Relaxed surfaces of Fe5Be5GaSi4 (I4)

Miller indices refer to the conventional cell with roughly a = 6.3 Å, c = 7.4 Å. A slab's termination, or an adsorbate's site, needn't be the most stable one. Unless it was free, the lattice is the bulk crystal's, which may come from another functional.

A (001) slab (15 Be, 15 Fe, 3 Ga and 12 Si atoms), relaxed in r2SCAN with the first 15 atoms held:
45
Lattice="6.2771 0 0 0 6.2771 0 0 0 24.015" pbc="T T F"
Be 1.901 0.636 10.811
Be 5.641 1.901 10.811
Be 3.139 3.139 10.779
Be 0.636 4.376 10.811
Be 4.376 5.641 10.811
Fe 3.78 1.226 11.905
Fe 1.226 2.497 11.905
Fe 5.051 3.78 11.905
Fe 2.497 5.051 11.905
Fe 0 0 12.015
Si 1.898 0.636 13.181
Si 5.641 1.898 13.181
Ga 3.139 3.139 13.236
Si 0.636 4.379 13.181
Si 4.379 5.641 13.181
Be 0 0 7.187
Be 3.768 1.261 7.17
Be 1.261 2.51 7.17
Be 5.016 3.768 7.17
Be 2.51 5.016 7.17
Fe 1.915 0.64 8.232
Fe 5.637 1.915 8.232
Fe 0.64 4.362 8.232
Fe 4.362 5.637 8.232
Fe 3.139 3.139 8.275
Si 3.778 1.248 9.486
Si 1.248 2.5 9.486
Si 5.029 3.778 9.486
Si 2.5 5.029 9.486
Ga 0 0 9.564
Be 0 0 14.444
Be 3.765 1.249 14.485
Be 1.249 2.512 14.485
Be 5.028 3.765 14.485
Be 2.512 5.028 14.485
Fe 1.901 0.636 15.579
Fe 5.641 1.901 15.579
Fe 0.636 4.377 15.579
Fe 4.377 5.641 15.579
Fe 3.139 3.139 15.796
Si 3.801 1.197 16.819
Si 1.197 2.476 16.819
Si 5.08 3.801 16.819
Si 2.476 5.08 16.819
Ga 0 0 16.929

A (310) slab (30 Be, 30 Fe, 6 Ga and 24 Si atoms), relaxed in r2SCAN:
90
Lattice="7.4188 0 0 -3.7094 9.9249 0 0 0 24.1284" pbc="T T F"
Ga 2.405 5.964 6.909
Si 6.139 0.007 7.147
Fe 0.031 1.974 7.094
Si 2.424 1.99 7.123
Be 4.873 1.968 7.13
Si -1.282 3.936 7.143
Fe 3.719 3.938 7.147
Fe -0.097 5.948 7.126
Be 1.174 7.952 7.141
Fe 3.73 7.985 7.142
Be 1.226 0.008 7.179
Fe 3.685 0.001 7.164
Be 1.182 3.974 7.152
Be 4.929 5.945 7.198
Si -1.288 7.953 7.153
Be 1.156 1.986 9.096
Fe 3.637 1.986 9.092
Ga 6.116 1.986 9.124
Fe 0.041 3.999 9.082
Si 2.468 3.994 9.116
Be 4.836 3.988 9.086
Si -1.226 5.957 9.137
Be 1.159 5.954 9.056
Fe 3.731 5.957 9.097
Be -2.589 7.932 9.089
Fe 0.046 7.933 9.056
Si 2.467 7.924 9.105
Fe -3.676 9.897 9.092
Si -1.238 9.913 9.138
Be 1.129 9.912 9.097
Fe 3.748 3.97 11.036
Be 1.14 0.011 11.075
Fe 3.75 0.031 11.07
Si 6.178 0.012 11.08
Fe 0.04 1.988 11.103
Si 2.467 1.988 11.089
Be 4.849 1.991 11.098
Si -1.241 3.971 11.067
Be 1.14 3.965 11.065
Fe 0.046 5.923 11.068
Si 2.463 5.944 11.075
Be 4.843 5.943 11.068
Ga -1.296 7.935 11.081
Be 1.168 7.941 11.083
Fe 3.644 7.938 11.07
Si 6.178 1.973 13.048
Ga 2.413 3.975 13.047
Be 4.878 3.968 13.045
Fe -3.669 9.922 13.025
Si -1.243 9.922 13.04
Be 1.14 9.919 13.03
Be 1.14 1.974 13.053
Fe 3.75 1.954 13.059
Fe -0.065 3.971 13.058
Si -1.246 5.965 13.053
Be 1.134 5.967 13.061
Fe 3.756 5.987 13.06
Be -2.569 7.945 13.064
Fe 0.039 7.94 13.093
Si 2.469 7.939 13.062
Be 1.156 -0.001 15.032
Fe 3.637 -0.001 15.036
Ga 6.116 -0.001 15.004
Fe 0.034 2.013 15.036
Si 2.471 1.997 14.99
Be 4.838 1.998 15.032
Si -1.243 3.986 15.023
Be 1.121 3.978 15.04
Fe 0.021 5.953 15.031
Si 2.483 5.953 14.992
Si -1.241 7.916 15.013
Be 1.127 7.922 15.042
Fe 3.75 7.911 15.047
Fe 3.755 3.977 15.072
Be 4.869 5.956 15.073
Be 1.226 1.977 16.95
Be 1.22 5.965 16.93
Fe 0.031 0.011 17.034
Be 4.873 0.017 16.998
Fe 3.685 1.984 16.965
Si 6.139 1.978 16.981
Fe 0.021 3.925 16.987
Si 2.422 3.957 16.976
Be 4.883 3.958 16.987
Fe 3.612 5.961 17.002
Be -2.528 7.936 16.977
Fe 0.01 7.972 16.981
Si 2.427 7.974 16.985
Si -1.285 9.92 17.005
Ga -1.305 5.945 17.22

A (100) slab (20 Be, 20 Fe, 4 Ga and 16 Si atoms), relaxed in r2SCAN:
60
Lattice="6.2771 0 0 0 7.4188 0 0 0 26.036" pbc="T T F"
Be 3.749 2.451 7.303
Si 3.656 5.066 7.272
Fe 4.158 7.34 7.282
Si 1.866 1.273 7.678
Fe 1.965 3.674 7.712
Be 1.769 6.278 7.736
Ga 6.189 4.956 7.978
Fe 6.203 0.089 8.263
Be 6.255 2.53 8.312
Fe 4.38 3.702 8.978
Si 4.399 1.291 9.104
Be 4.425 6.225 9.119
Be 2.496 2.584 9.544
Fe 2.516 7.386 9.513
Si 2.473 4.951 9.589
Be 0.606 6.255 10.107
Si 0.645 1.24 10.204
Fe 0.628 3.692 10.185
Fe 5.069 7.389 10.827
Be 5.051 2.592 10.862
Si 5.07 4.943 10.87
Fe 3.137 3.78 11.448
Be 3.148 6.256 11.442
Ga 3.125 1.305 11.462
Be 1.243 2.583 12.071
Si 1.249 4.967 12.075
Fe 1.226 7.381 12.071
Si 5.662 1.249 12.71
Fe 5.642 3.677 12.684
Be 5.65 6.284 12.717
Be 3.766 2.575 13.319
Si 3.753 4.958 13.326
Fe 3.773 7.387 13.352
Si 1.89 1.257 13.961
Fe 1.912 3.671 13.965
Be 1.896 6.293 13.965
Fe 0.002 0.071 14.588
Be 6.267 2.546 14.594
Ga 0.014 5.014 14.574
Si 4.346 1.234 15.166
Fe 4.346 3.68 15.209
Be 4.364 6.302 15.174
Si 2.493 4.949 15.832
Be 2.532 2.545 15.929
Fe 2.51 7.401 15.851
Si 0.666 1.242 16.447
Fe 0.623 3.677 16.523
Be 0.642 6.293 16.492
Be 4.99 2.515 16.917
Si 5.017 5 16.932
Fe 5.036 7.411 17.058
Be 3.16 6.24 17.724
Fe 3.212 3.799 17.773
Ga 3.227 1.247 18.058
Be 1.369 2.569 18.299
Fe 1.173 7.383 18.324
Si 1.272 4.982 18.358
Be 5.667 6.16 18.733
Si 5.76 1.357 18.764
Fe 5.257 3.631 18.754

A (110) slab (15 Be, 15 Fe, 3 Ga and 12 Si atoms), relaxed in r2SCAN with the first 15 atoms held:
45
Lattice="5.7845 0 0 -1.0271 5.6926 0 0 0 26.563" pbc="T T F"
Be 0.745 0.892 11.509
Fe 2.332 2.79 11.509
Ga 3.928 4.7 11.509
Fe 4.423 1.186 12.407
Si 0.209 3.045 12.401
Be 1.727 4.864 12.403
Si 2.269 1.323 13.301
Be 3.79 3.14 13.302
Fe -0.314 5.145 13.314
Fe 1.713 3.451 14.142
Be 0.039 1.441 14.153
Si 3.278 5.314 14.155
Fe 3.788 1.717 15.048
Si -0.447 3.593 15.054
Be 1.074 5.41 15.053
Ga 1.432 1.868 7.043
Fe -0.767 5.369 7.194
Be 3.135 3.827 7.299
Si 3.631 0.191 7.935
Be 5.068 2.097 7.895
Fe 0.956 4.067 7.949
Fe 3.072 2.25 8.839
Be 1.477 0.334 8.941
Si 4.625 4.122 9
Fe 5.133 0.613 9.666
Si 0.888 2.46 9.724
Be 2.403 4.288 9.69
Be 4.47 2.542 10.649
Fe 0.393 4.557 10.602
Si 2.97 0.74 10.658
Ga 1.539 1.861 15.912
Be 3.121 3.736 15.929
Fe 4.711 5.643 15.951
Si 3.614 0.187 16.808
Be 5.148 2.001 16.867
Fe 1.019 4.039 16.852
Be 1.392 0.354 17.665
Si 4.634 4.172 17.695
Fe 3.053 2.287 17.788
Fe 5.116 0.545 18.589
Si 0.898 2.508 18.63
Be 2.491 4.275 18.57
Be 4.568 2.547 19.283
Si 2.965 0.623 19.361
Fe 0.305 4.696 19.385
